Relaxed structures from a DFT study of Sc substituting for Al at the coincidence interface of Al3Sc(111) with Si-terminated 3C-SiC(111)

They can include metastable forms and reference structures, such as a clean host or a free molecule. Learned potentials proposed many of the starting structures, and made any amorphous part.

A periodic cell (Al80Sc28), relaxed in r2SCAN:
108
Lattice="12.2598 0 0 0 12.2598 0 0 0 12.2598" pbc="T T T"
Al 6.13 2.044 0
Sc 0.001 8.173 0.007
Sc 0.002 2.042 2.042
Al 4.075 2.043 2.043
Al 8.186 2.043 2.043
Al 2.047 4.104 2.043
Al 6.132 4.089 2.043
Al 10.215 4.104 2.042
Al 0 6.121 2.043
Al 4.088 6.131 2.044
Al 8.174 6.13 2.043
Al 2.053 8.173 2.044
Al 6.13 8.174 2.044
Al 10.208 8.173 2.043
Al 0 10.225 2.044
Al 4.088 10.216 2.044
Al 8.174 10.216 2.044
Al 2.046 12.241 2.045
Al 10.214 12.244 2.044
Al 6.129 12.258 2.044
Al 2.05 2.042 4.108
Al 6.132 2.043 4.087
Al 10.214 2.043 4.109
Sc 0.002 4.144 4.147
Sc 4.103 4.094 4.094
Sc 8.162 4.093 4.093
Al 2.057 6.138 4.093
Al 6.131 6.133 4.09
Al 10.204 6.138 4.091
Sc 0 8.172 4.081
Sc 4.092 8.173 4.091
Sc 8.17 8.173 4.089
Al 2.057 10.207 4.093
Al 6.131 10.213 4.091
Al 10.204 10.209 4.091
Sc 0.001 12.202 4.147
Sc 4.102 12.252 4.094
Sc 8.161 12.252 4.094
Al -0.001 2.043 6.125
Al 4.086 2.043 6.132
Al 8.175 2.043 6.131
Al 2.058 4.09 6.14
Al 6.131 4.089 6.134
Al 10.204 4.09 6.139
Al 0.001 6.145 6.146
Al 4.091 6.133 6.135
Al 8.17 6.133 6.135
Al 2.045 8.172 6.134
Al 6.132 8.173 6.135
Al 10.216 8.174 6.133
Al 0.002 10.2 6.146
Al 4.09 10.213 6.135
Al 8.169 10.213 6.134
Al 2.058 12.257 6.139
Al 6.131 12.256 6.135
Al 10.204 12.256 6.141
Sc 0.002 0.004 8.175
Al 2.056 2.044 8.173
Al 6.13 2.043 8.173
Al 10.205 2.042 8.175
Sc -0.001 4.082 8.173
Sc 4.093 4.09 8.174
Sc 8.17 4.089 8.173
Al 2.046 6.133 8.173
Al 6.131 6.133 8.174
Al 10.215 6.133 8.175
Sc 0.001 8.173 8.174
Sc 4.09 8.173 8.172
Sc 8.171 8.173 8.174
Al 2.046 10.213 8.172
Al 6.13 10.213 8.173
Al 10.215 10.213 8.174
Sc 4.091 12.257 8.174
Sc 8.168 12.257 8.173
Al 0.001 2.043 10.222
Al 4.086 2.044 10.216
Al 8.176 2.043 10.215
Al 2.057 4.09 10.207
Al 6.13 4.091 10.213
Al 10.203 4.09 10.208
Al 0 6.146 10.201
Al 4.092 6.134 10.213
Al 8.17 6.133 10.212
Al 2.045 8.173 10.214
Al 6.129 8.173 10.212
Al 10.216 8.173 10.213
Al 0 10.2 10.202
Al 4.091 10.213 10.212
Al 8.169 10.213 10.212
Al 2.057 12.257 10.208
Al 6.13 12.257 10.213
Al 10.203 12.257 10.207
Al 2.047 2.043 12.237
Al 10.211 2.044 12.238
Sc 0 4.144 12.201
Sc 0 12.202 12.2
Sc 4.1 4.094 12.253
Sc 8.159 4.095 12.253
Al 2.057 6.138 12.256
Al 6.13 6.134 12.256
Al 10.204 6.139 12.254
Sc 4.091 8.174 12.258
Sc 8.169 8.173 12.256
Al 2.057 10.208 12.256
Al 6.13 10.213 12.258
Al 10.204 10.208 12.254
Sc 4.099 12.253 12.254
Sc 8.159 12.252 12.253

A periodic cell (Al71C52Sc25Si52), relaxed in r2SCAN with the first 42 atoms held:
200
Lattice="11.5584 0 0 -5.7792 10.0099 0 -5.7792 3.3366 24.418" pbc="T T T"
Si -1.353 5.386 20.948
Si -3.546 7.731 20.938
Si -0.467 8.432 20.938
Si -5.741 10.021 20.948
Si -2.613 10.748 20.938
Si 0.468 11.504 20.948
Si 0.934 3.042 20.951
Si 4.047 3.822 20.981
Si -4.425 4.646 20.951
Si 1.764 6.127 20.981
Si -6.657 6.952 20.981
Si 2.645 9.213 20.951
Si -7.988 12.307 20.989
C -3.136 5.917 21.523
C -0.034 6.62 21.521
C -5.331 8.262 21.521
C -2.209 8.97 21.458
C 0.899 9.693 21.523
C -4.389 11.3 21.523
C -1.26 12.028 21.521
C -0.912 3.6 21.637
C 2.263 4.311 21.634
C -6.189 5.163 21.634
C 3.079 7.427 21.634
C -7.508 10.533 21.637
C -9.764 12.778 21.637
Sc -5.177 3.928 23.545
Al -2.055 3.921 23.535
Sc 0.688 4.052 23.545
Al -0.542 6.639 23.52
Al -5.061 8.692 23.52
Sc -7.916 8.92 23.545
Al -6.658 11.362 23.535
Al -9.471 11.628 23.535
Al -1.023 11.58 23.52
Al 3.391 4.073 23.639
Al -6.547 6.259 23.639
Al -3.393 6.317 23.55
Al 2.309 6.569 23.639
Al 0.681 9.271 23.55
Al -3.914 11.323 23.55
Sc -2.209 8.97 23.655
Al -0.729 1.434 1.525
Al 2.161 1.432 1.464
Al 5.052 1.503 1.455
Al 7.871 1.486 1.522
Sc 0.74 3.899 1.466
Al -2.167 4.024 1.523
Al 3.636 3.986 1.529
Sc 6.52 4.065 1.466
Al 2.118 6.439 1.526
Al -3.608 6.528 1.462
Al -0.743 6.454 1.452
Al 5.002 6.531 1.524
Al -5.114 8.997 1.459
Sc -2.194 8.988 1.496
Al 0.642 8.999 1.464
Sc 3.492 8.99 1.466
Sc 3.611 2.321 3.834
Sc 9.377 2.334 3.818
Sc 0.694 7.332 3.826
Sc 6.489 7.35 3.836
Al 2.136 9.84 3.85
Al 0.719 2.319 3.853
Al 6.488 2.345 3.861
Al -0.727 4.828 3.857
Al 2.167 4.825 3.875
Al 5.041 4.849 3.874
Al 7.94 4.851 3.85
Al -2.181 7.332 3.855
Al 3.585 7.327 3.871
Al -3.629 9.841 3.859
Al -0.731 9.843 3.853
Al 5.031 9.833 3.865
Al -0.716 3.202 6.185
Al 2.18 3.198 6.234
Al 5.052 3.178 6.242
Al 7.938 3.182 6.188
Sc -2.187 5.71 6.239
Al 0.719 5.692 6.228
Al 6.488 5.689 6.243
Al -3.615 8.198 6.222
Al -0.725 8.183 6.217
Al 2.174 8.177 6.219
Al 5.063 8.186 6.231
Sc -5.034 10.701 6.241
Al -2.161 10.691 6.221
Sc 0.714 10.669 6.239
Al 3.616 10.688 6.183
Sc 3.616 5.686 6.285
Al 7.955 1.485 8.521
Al -0.691 1.563 8.512
Al -2.182 4.056 8.517
Al 5.066 1.502 8.623
Al 2.207 1.576 8.645
Sc 6.52 3.966 8.577
Sc 0.712 4.083 8.593
Al -0.744 6.542 8.616
Al 2.179 6.544 8.629
Al -3.656 6.551 8.646
Sc -2.168 9.038 8.569
Al 0.747 8.995 8.63
Al -5.037 9.07 8.614
Sc 3.667 9.055 8.562
Al 3.652 4.057 8.709
Al 5.075 6.504 8.716
Sc -2.161 2.379 10.705
Al 6.549 2.196 10.938
Al -0.865 4.899 10.942
Al 3.655 7.362 10.908
Al -6.434 10.05 10.925
Al 0.715 2.514 10.996
Al -3.593 4.874 10.952
Al 2.265 4.928 11.006
Sc 0.702 7.292 11.012
Al -2.233 7.382 10.967
Al -0.638 9.776 10.954
Al 2.285 9.823 10.991
Al -3.546 9.993 10.964
Sc 3.705 2.327 11.065
Sc -5.054 7.609 11.085
Sc 5.244 4.923 11.444
Si -2.231 2.279 13.398
Si -4.38 4.581 13.441
Si -1.274 5.33 13.448
Si 1.792 6.103 13.438
Si 4.87 6.904 13.417
Si -3.461 7.627 13.426
Si -0.446 8.513 13.431
Si 2.63 9.242 13.44
Si -5.821 9.954 13.431
Si -2.743 10.694 13.44
Si 0.417 11.574 13.443
Si 0.861 3.002 13.464
Si 3.911 3.777 13.473
C 4.382 1.99 14.043
C 5.314 5.08 13.98
C 0.02 6.676 14.026
C 3.107 7.417 14.048
C -5.305 8.151 13.985
C 7.543 2.806 14.097
C -0.879 3.553 14.107
C 2.183 4.315 14.101
C -3.055 5.853 14.07
C -2.217 8.947 14.072
C 0.868 9.775 14.078
C -7.574 10.476 14.09
C -4.488 11.217 14.082
Si 5.326 5.087 15.918
Si 0.015 6.667 15.948
Si 3.122 7.418 15.949
Si -5.319 8.165 15.925
Si -4.004 2.793 15.966
Si -0.89 3.566 15.974
Si 2.203 4.337 15.979
Si -3.088 5.86 15.959
Si -2.217 8.953 15.963
Si 0.89 9.749 15.966
Si -7.556 10.494 15.962
Si -4.468 11.249 15.967
Si -1.364 12.02 15.956
C 5.759 3.3 16.549
C -4.89 6.368 16.529
C -4.002 9.455 16.547
C 2.648 2.538 16.566
C -2.67 4.072 16.578
C 0.44 4.869 16.575
C 3.56 5.617 16.554
C -1.768 7.159 16.551
C 1.35 7.942 16.555
C -7.092 8.689 16.551
C -0.892 10.24 16.561
C 2.231 11.012 16.576
C -6.229 11.781 16.58
Si -4.89 6.391 18.444
Si -1.776 7.164 18.446
Si -3.993 9.474 18.444
Si 2.672 2.544 18.461
Si 5.776 3.302 18.452
Si -2.666 4.077 18.464
Si 0.438 4.87 18.464
Si 3.567 5.624 18.46
Si 1.345 7.933 18.456
Si -7.086 8.706 18.452
Si -0.88 10.238 18.45
Si 2.238 11.016 18.462
Si -6.223 11.79 18.464
C -3.562 7.675 19.03
C -0.429 8.439 19.037
C -2.656 10.766 19.037
C 0.885 3.079 19.067
C 4.011 3.833 19.078
C -4.452 4.581 19.061
C -1.348 5.363 19.057
C 1.791 6.135 19.078
C -6.664 6.909 19.075
C 2.7 9.219 19.062
C -5.767 10.008 19.053
C 0.467 11.518 19.052
C -7.995 12.3 19.091

A periodic cell (Al71C52Sc25Si52), relaxed in r2SCAN with the first 42 atoms held:
200
Lattice="11.5584 0 0 -5.7792 10.0099 0 -5.7792 3.3366 24.418" pbc="T T T"
Si -1.353 5.386 20.948
Si -3.546 7.731 20.938
Si -0.467 8.432 20.938
Si -5.741 10.021 20.948
Si -2.613 10.748 20.938
Si 0.468 11.504 20.948
Si 0.934 3.042 20.951
Si 4.047 3.822 20.981
Si -4.425 4.646 20.951
Si 1.764 6.127 20.981
Si -6.657 6.952 20.981
Si 2.645 9.213 20.951
Si -7.988 12.307 20.989
C -3.136 5.917 21.523
C -0.034 6.62 21.521
C -5.331 8.262 21.521
C -2.209 8.97 21.458
C 0.899 9.693 21.523
C -4.389 11.3 21.523
C -1.26 12.028 21.521
C -0.912 3.6 21.637
C 2.263 4.311 21.634
C -6.189 5.163 21.634
C 3.079 7.427 21.634
C -7.508 10.533 21.637
C -9.764 12.778 21.637
Sc -5.177 3.928 23.545
Al -2.055 3.921 23.535
Sc 0.688 4.052 23.545
Al -0.542 6.639 23.52
Al -5.061 8.692 23.52
Sc -7.916 8.92 23.545
Al -6.658 11.362 23.535
Al -9.471 11.628 23.535
Al -1.023 11.58 23.52
Al 3.391 4.073 23.639
Al -6.547 6.259 23.639
Al -3.393 6.317 23.55
Al 2.309 6.569 23.639
Al 0.681 9.271 23.55
Al -3.914 11.323 23.55
Sc -2.209 8.97 23.655
Al -5.139 8.956 1.446
Al -0.753 1.394 1.516
Al 2.136 1.39 1.457
Al 7.845 1.443 1.518
Al 5.03 1.459 1.452
Sc 0.718 3.86 1.461
Al 3.613 3.939 1.515
Al -2.188 3.982 1.519
Sc 6.5 4.021 1.464
Al -0.768 6.414 1.451
Al 2.088 6.399 1.518
Al -3.63 6.485 1.459
Al 4.979 6.488 1.52
Sc -2.22 8.947 1.493
Sc 3.465 8.947 1.459
Al 0.616 8.955 1.457
Al 0.671 2.233 3.842
Sc 3.563 2.239 3.821
Sc 9.33 2.249 3.806
Al -0.775 4.743 3.849
Al 7.895 4.769 3.84
Al -2.228 7.251 3.848
Sc 0.645 7.25 3.82
Sc 6.444 7.275 3.82
Al -0.781 9.759 3.849
Al 2.088 9.757 3.84
Al 4.985 9.755 3.85
Al 6.444 2.26 3.852
Al 2.117 4.742 3.857
Al 5 4.766 3.86
Al 3.536 7.253 3.862
Al -3.678 9.761 3.851
Al -0.794 3.069 6.171
Al 2.101 3.063 6.212
Al 4.984 3.053 6.215
Al 7.868 3.057 6.174
Sc -2.254 5.578 6.222
Al 0.644 5.568 6.213
Al 6.419 5.556 6.2
Al -3.691 8.069 6.222
Al -0.798 8.058 6.209
Al 2.097 8.056 6.208
Al 4.996 8.064 6.218
Sc 0.647 10.545 6.228
Sc -5.106 10.573 6.232
Al -2.234 10.571 6.222
Al 3.549 10.56 6.173
Sc 3.534 5.561 6.254
Al 7.882 1.341 8.503
Al -0.773 1.387 8.501
Al -2.276 3.884 8.502
Sc 0.604 3.909 8.542
Al 4.989 1.341 8.604
Sc 6.399 3.827 8.564
Al 3.514 3.864 8.611
Al -3.736 6.372 8.596
Al -0.82 6.376 8.61
Al 2.071 6.381 8.624
Al 4.965 6.372 8.585
Al 0.669 8.842 8.639
Sc -2.234 8.875 8.564
Sc 3.575 8.879 8.558
Al 2.087 1.375 8.7
Al -5.099 8.908 8.668
Sc -2.232 2.181 10.698
Al 6.513 2.051 10.922
Al -0.943 4.682 10.944
Al 4.901 4.668 10.936
Sc -5.221 7.12 10.946
Al -2.342 7.12 10.871
Al -6.534 9.765 10.931
Sc 3.651 2.21 11.003
Al 0.654 2.346 10.991
Al -3.762 4.593 10.97
Al 2.066 4.726 10.955
Al 3.536 7.147 10.981
Al -0.734 9.631 10.954
Al 2.217 9.631 10.993
Sc 0.575 7.125 11.064
Sc -3.698 9.677 11.314
Si -2.193 2.337 13.394
Si 0.893 3.063 13.439
Si 4.044 3.891 13.437
Si -4.389 4.649 13.437
Si -1.263 5.383 13.427
Si 1.846 6.157 13.435
Si 4.894 6.945 13.444
Si -3.517 7.673 13.437
Si -0.419 8.569 13.41
Si 2.663 9.282 13.448
Si -5.792 9.984 13.475
Si -2.636 10.857 13.477
Si 0.481 11.621 13.452
C 0.051 6.723 13.979
C -2.213 9.014 14.029
C 4.477 2.102 14.065
C 7.583 2.865 14.097
C -0.847 3.613 14.1
C 2.256 4.367 14.054
C 5.368 5.158 14.066
C -3.042 5.913 14.059
C 3.132 7.462 14.07
C -5.309 8.198 14.074
C 0.898 9.818 14.078
C -7.54 10.524 14.092
C -4.445 11.283 14.084
Si 0.039 6.703 15.925
Si -2.211 8.997 15.943
Si -3.977 2.838 15.968
Si -0.865 3.608 15.966
Si 2.244 4.376 15.958
Si 5.357 5.137 15.965
Si -3.071 5.904 15.957
Si 3.141 7.453 15.965
Si -5.311 8.202 15.974
Si 0.91 9.784 15.961
Si -7.533 10.531 15.968
Si -4.441 11.291 15.973
Si -1.317 12.086 15.967
C -1.746 7.2 16.533
C -0.876 10.28 16.547
C 2.679 2.579 16.562
C 5.795 3.344 16.577
C -2.645 4.113 16.575
C 0.47 4.905 16.555
C 3.579 5.653 16.571
C -4.861 6.408 16.565
C 1.363 7.974 16.553
C -7.084 8.726 16.575
C -3.983 9.496 16.557
C 2.251 11.047 16.574
C -6.207 11.82 16.579
Si -1.762 7.188 18.437
Si -3.977 9.5 18.45
Si -0.87 10.26 18.444
Si 2.688 2.569 18.46
Si 5.796 3.324 18.466
Si -2.651 4.101 18.462
Si 0.455 4.893 18.454
Si 3.576 5.646 18.469
Si -4.871 6.414 18.461
Si 1.351 7.953 18.455
Si -7.081 8.729 18.465
Si 2.25 11.037 18.461
Si -6.21 11.814 18.464
C -3.546 7.696 19.034
C -0.421 8.458 19.034
C -2.644 10.788 19.037
C 0.897 3.099 19.064
C 4.023 3.852 19.083
C -4.436 4.599 19.07
C -1.333 5.383 19.05
C 1.798 6.154 19.08
C -6.654 6.927 19.082
C 2.705 9.237 19.066
C -5.757 10.028 19.056
C 0.478 11.533 19.053
C -7.984 12.319 19.09

A periodic cell (Al71C52Sc25Si52), relaxed in r2SCAN with the first 42 atoms held:
200
Lattice="11.5584 0 0 -5.7792 10.0099 0 -5.7792 3.3366 24.418" pbc="T T T"
Si -1.353 5.386 20.948
Si -3.546 7.731 20.938
Si -0.467 8.432 20.938
Si -5.741 10.021 20.948
Si -2.613 10.748 20.938
Si 0.468 11.504 20.948
Si 0.934 3.042 20.951
Si 4.047 3.822 20.981
Si -4.425 4.646 20.951
Si 1.764 6.127 20.981
Si -6.657 6.952 20.981
Si 2.645 9.213 20.951
Si -7.988 12.307 20.989
C -3.136 5.917 21.523
C -0.034 6.62 21.521
C -5.331 8.262 21.521
C -2.209 8.97 21.458
C 0.899 9.693 21.523
C -4.389 11.3 21.523
C -1.26 12.028 21.521
C -0.912 3.6 21.637
C 2.263 4.311 21.634
C -6.189 5.163 21.634
C 3.079 7.427 21.634
C -7.508 10.533 21.637
C -9.764 12.778 21.637
Sc -5.177 3.928 23.545
Al -2.055 3.921 23.535
Sc 0.688 4.052 23.545
Al -0.542 6.639 23.52
Al -5.061 8.692 23.52
Sc -7.916 8.92 23.545
Al -6.658 11.362 23.535
Al -9.471 11.628 23.535
Al -1.023 11.58 23.52
Al 3.391 4.073 23.639
Al -6.547 6.259 23.639
Al -3.393 6.317 23.55
Al 2.309 6.569 23.639
Al 0.681 9.271 23.55
Al -3.914 11.323 23.55
Sc -2.209 8.97 23.655
Al -0.746 6.432 1.442
Al -5.121 8.973 1.448
Al -0.735 1.408 1.515
Al 2.155 1.405 1.456
Al 5.048 1.477 1.45
Al 7.864 1.46 1.516
Sc 0.738 3.874 1.457
Al -2.171 3.996 1.513
Al 3.631 3.959 1.518
Sc 6.515 4.039 1.461
Al 2.109 6.417 1.517
Al -3.614 6.505 1.451
Al 4.997 6.507 1.517
Sc -2.2 8.966 1.489
Al 0.636 8.973 1.456
Sc 3.484 8.964 1.461
Al 0.711 2.26 3.834
Sc 3.598 2.272 3.815
Al 6.475 2.287 3.842
Sc 9.366 2.28 3.8
Al -0.725 4.771 3.826
Al 7.924 4.799 3.829
Al -2.194 7.291 3.835
Sc 0.681 7.287 3.817
Sc 6.48 7.305 3.818
Al -0.741 9.798 3.841
Al 2.127 9.79 3.844
Al 2.159 4.778 3.854
Al 5.037 4.801 3.866
Al 3.573 7.287 3.864
Al -3.64 9.788 3.854
Al 5.019 9.785 3.854
Sc -2.153 5.605 6.145
Al -0.719 3.107 6.157
Al 2.151 3.126 6.207
Al 5.027 3.108 6.207
Al 7.91 3.105 6.155
Al 0.717 5.627 6.211
Al 6.488 5.617 6.237
Al -3.632 8.101 6.243
Al -0.748 8.118 6.203
Al 2.159 8.113 6.213
Al 5.049 8.118 6.228
Sc -5.05 10.621 6.235
Al -2.184 10.622 6.211
Sc 0.694 10.6 6.231
Al 3.604 10.609 6.176
Sc 3.591 5.618 6.261
Al -2.192 3.877 8.401
Al 7.934 1.389 8.508
Al -0.705 1.467 8.511
Al 5.035 1.419 8.612
Al 2.162 1.494 8.643
Sc 6.435 3.823 8.567
Sc 0.679 3.997 8.565
Al 3.579 3.952 8.624
Al 5.051 6.441 8.65
Al -0.72 6.491 8.559
Al 2.157 6.46 8.632
Al 0.738 8.922 8.643
Sc -2.156 9.004 8.583
Sc 3.65 8.961 8.583
Sc -3.579 6.354 8.735
Al -5.038 8.954 8.65
Sc -2.212 2.323 10.688
Al -0.984 4.856 10.89
Al -6.437 9.984 10.942
Al 6.546 2.137 10.95
Sc 3.692 2.295 11.043
Al 0.673 2.464 11.005
Al 2.151 4.837 10.98
Al 4.997 4.804 10.957
Sc 0.632 7.22 11.039
Al 3.586 7.255 10.99
Al -2.325 7.369 11.043
Al -0.679 9.719 10.974
Al 2.272 9.738 11.006
Al -3.593 9.917 10.97
Al -3.81 4.711 11.062
Sc -5.166 7.449 11.158
Si -2.224 2.303 13.396
Si 3.997 3.876 13.441
Si -1.292 5.366 13.432
Si 1.808 6.14 13.446
Si -0.44 8.552 13.434
Si -5.822 9.977 13.444
Si -2.734 10.737 13.431
Si 0.875 3.037 13.453
Si -4.42 4.623 13.47
Si 4.852 6.906 13.461
Si -3.463 7.671 13.452
Si 2.643 9.266 13.46
Si 0.447 11.594 13.451
C 4.407 2.05 14.005
C 0.023 6.705 14.001
C -5.309 8.169 14.001
C 7.551 2.837 14.108
C -0.871 3.589 14.093
C 2.221 4.352 14.069
C 5.332 5.129 14.08
C -3.058 5.889 14.086
C 3.104 7.443 14.078
C -2.211 8.991 14.081
C 0.88 9.799 14.087
C -7.567 10.502 14.104
C -4.48 11.25 14.08
Si 0.02 6.689 15.939
Si -5.316 8.182 15.938
Si -1.353 12.059 15.941
Si -3.997 2.815 15.973
Si -0.884 3.59 15.965
Si 2.221 4.363 15.966
Si 5.333 5.117 15.973
Si -3.083 5.885 15.969
Si 3.123 7.439 15.973
Si -2.213 8.982 15.966
Si 0.896 9.772 15.971
Si -7.55 10.515 15.971
Si -4.461 11.274 15.965
C -3.998 9.479 16.549
C 2.658 2.562 16.557
C 5.767 3.319 16.566
C -2.661 4.093 16.581
C 0.45 4.89 16.561
C 3.56 5.639 16.579
C -4.879 6.394 16.558
C -1.759 7.184 16.551
C 1.349 7.962 16.561
C -7.088 8.708 16.563
C -0.888 10.271 16.555
C 2.236 11.032 16.584
C -6.222 11.805 16.578
Si -1.77 7.178 18.446
Si -3.99 9.489 18.445
Si -0.878 10.257 18.448
Si 2.677 2.559 18.457
Si 5.781 3.31 18.461
Si -2.66 4.089 18.465
Si 0.443 4.883 18.458
Si 3.565 5.637 18.473
Si -4.882 6.407 18.458
Si 1.343 7.946 18.459
Si -7.084 8.718 18.459
Si 2.242 11.028 18.466
Si -6.219 11.805 18.463
C -3.556 7.689 19.035
C -0.428 8.453 19.037
C -2.654 10.779 19.036
C 0.889 3.091 19.064
C 4.013 3.843 19.082
C -4.447 4.59 19.065
C -1.342 5.374 19.055
C 1.789 6.147 19.082
C -6.662 6.92 19.082
C 2.701 9.229 19.065
C -5.765 10.02 19.054
C 0.471 11.527 19.057
C -7.991 12.31 19.093

A periodic cell (Al71C52Sc25Si52), relaxed in r2SCAN with the first 42 atoms held:
200
Lattice="11.5584 0 0 -5.7792 10.0099 0 -5.7792 3.3366 24.418" pbc="T T T"
Si -1.353 5.386 20.948
Si -3.546 7.731 20.938
Si -0.467 8.432 20.938
Si -5.741 10.021 20.948
Si -2.613 10.748 20.938
Si 0.468 11.504 20.948
Si 0.934 3.042 20.951
Si 4.047 3.822 20.981
Si -4.425 4.646 20.951
Si 1.764 6.127 20.981
Si -6.657 6.952 20.981
Si 2.645 9.213 20.951
Si -7.988 12.307 20.989
C -3.136 5.917 21.523
C -0.034 6.62 21.521
C -5.331 8.262 21.521
C -2.209 8.97 21.458
C 0.899 9.693 21.523
C -4.389 11.3 21.523
C -1.26 12.028 21.521
C -0.912 3.6 21.637
C 2.263 4.311 21.634
C -6.189 5.163 21.634
C 3.079 7.427 21.634
C -7.508 10.533 21.637
C -9.764 12.778 21.637
Sc -5.177 3.928 23.545
Al -2.055 3.921 23.535
Sc 0.688 4.052 23.545
Al -0.542 6.639 23.52
Al -5.061 8.692 23.52
Sc -7.916 8.92 23.545
Al -6.658 11.362 23.535
Al -9.471 11.628 23.535
Al -1.023 11.58 23.52
Al 3.391 4.073 23.639
Al -6.547 6.259 23.639
Al -3.393 6.317 23.55
Al 2.309 6.569 23.639
Al 0.681 9.271 23.55
Al -3.914 11.323 23.55
Sc -2.209 8.97 23.655
Al -0.761 6.426 1.45
Al -5.13 8.966 1.448
Al -0.747 1.404 1.519
Al 2.143 1.399 1.455
Al 5.037 1.471 1.451
Al 7.852 1.453 1.521
Sc 0.725 3.869 1.459
Al 3.622 3.949 1.514
Al -2.182 3.993 1.52
Sc 6.508 4.033 1.463
Al 2.094 6.413 1.516
Al -3.622 6.497 1.459
Al 4.99 6.502 1.515
Sc -2.21 8.957 1.492
Al 0.625 8.966 1.459
Sc 3.473 8.959 1.462
Al 0.684 2.251 3.838
Sc 3.577 2.261 3.821
Al 6.458 2.278 3.849
Sc 9.344 2.27 3.81
Al -0.761 4.767 3.847
Al 2.12 4.76 3.844
Al 7.907 4.791 3.845
Al -2.212 7.274 3.848
Sc 0.665 7.274 3.828
Sc 6.46 7.294 3.822
Al -3.662 9.782 3.85
Al 2.101 9.784 3.842
Al 5.02 4.788 3.855
Al 3.555 7.281 3.858
Al -0.766 9.781 3.852
Al 4.997 9.77 3.857
Al -0.769 3.106 6.169
Al 2.11 3.092 6.206
Al 5.001 3.089 6.218
Al 7.892 3.095 6.167
Sc -2.227 5.616 6.223
Al 0.653 5.605 6.218
Sc 3.52 5.573 6.199
Al 6.431 5.599 6.24
Al -3.666 8.105 6.22
Al -0.779 8.097 6.217
Al 2.129 8.09 6.226
Al 5.012 8.084 6.249
Sc -5.083 10.604 6.236
Al -2.213 10.603 6.217
Sc 0.666 10.581 6.24
Al 3.573 10.588 6.179
Al 7.902 1.374 8.511
Al -0.739 1.452 8.51
Al -2.237 3.939 8.493
Al 5.004 1.375 8.619
Al 2.134 1.454 8.635
Sc 6.47 3.789 8.567
Al 3.544 3.86 8.593
Sc 0.621 3.965 8.556
Al -0.822 6.433 8.625
Al 2.073 6.451 8.622
Sc -2.216 8.938 8.568
Sc 3.586 8.981 8.602
Sc 4.97 6.347 8.73
Al -3.694 6.436 8.656
Al -5.09 8.929 8.651
Al 0.674 8.888 8.653
Sc -2.226 2.27 10.691
Al 6.512 2.103 10.942
Al -0.946 4.774 10.93
Al 2.134 4.803 10.922
Al -6.459 9.943 10.941
Sc 3.659 2.241 11.046
Al 0.657 2.412 10.999
Al -3.782 4.731 10.966
Al 4.971 4.721 11.038
Al -2.336 7.272 10.976
Al -0.725 9.677 10.969
Al 2.226 9.701 11.021
Al -3.616 9.892 10.963
Sc 0.575 7.181 11.069
Al 3.576 7.242 11.073
Sc -5.146 7.429 11.209
Si -2.206 2.316 13.391
Si 0.896 3.042 13.441
Si 4.023 3.883 13.442
Si -4.403 4.646 13.448
Si -1.269 5.366 13.431
Si 1.838 6.157 13.442
Si -3.452 7.666 13.446
Si -0.43 8.561 13.429
Si -5.807 9.979 13.447
Si -2.725 10.73 13.427
Si 0.458 11.601 13.44
Si 4.857 6.931 13.477
Si 2.654 9.275 13.469
C 4.416 2.055 13.996
C 0.043 6.713 13.985
C -5.294 8.177 14.012
C 7.562 2.854 14.09
C -0.85 3.592 14.093
C 2.244 4.362 14.055
C 5.35 5.143 14.081
C -3.041 5.891 14.078
C 3.11 7.46 14.103
C -2.202 8.986 14.072
C 0.886 9.809 14.086
C -7.553 10.511 14.103
C -4.465 11.252 14.077
Si 0.032 6.694 15.933
Si -5.306 8.187 15.942
Si -1.347 12.063 15.936
Si -3.989 2.825 15.963
Si -0.871 3.593 15.963
Si 2.234 4.369 15.96
Si 5.346 5.124 15.973
Si -3.074 5.886 15.965
Si 3.13 7.448 15.984
Si -2.206 8.982 15.962
Si 0.902 9.778 15.969
Si -7.54 10.521 15.971
Si -4.452 11.277 15.964
C -1.75 7.185 16.545
C 2.666 2.568 16.553
C 5.775 3.323 16.561
C -2.651 4.096 16.577
C 0.462 4.895 16.555
C 3.57 5.644 16.578
C -4.868 6.397 16.559
C 1.353 7.968 16.564
C -7.079 8.715 16.567
C -3.989 9.482 16.551
C -0.883 10.275 16.55
C 2.243 11.04 16.576
C -6.212 11.809 16.578
Si -1.765 7.18 18.444
Si -3.984 9.492 18.446
Si -0.875 10.259 18.446
Si 2.682 2.562 18.456
Si 5.786 3.312 18.458
Si -2.655 4.091 18.462
Si 0.449 4.886 18.456
Si 3.57 5.639 18.473
Si -4.876 6.409 18.458
Si 1.346 7.95 18.461
Si -7.078 8.723 18.461
Si 2.246 11.033 18.462
Si -6.213 11.807 18.463
C -3.55 7.69 19.034
C -0.426 8.455 19.036
C -2.65 10.782 19.035
C 0.893 3.093 19.063
C 4.018 3.845 19.081
C -4.442 4.592 19.063
C -1.338 5.376 19.052
C 1.794 6.149 19.081
C -6.657 6.922 19.081
C 2.704 9.232 19.064
C -5.76 10.023 19.055
C 0.475 11.529 19.054
C -7.987 12.312 19.091
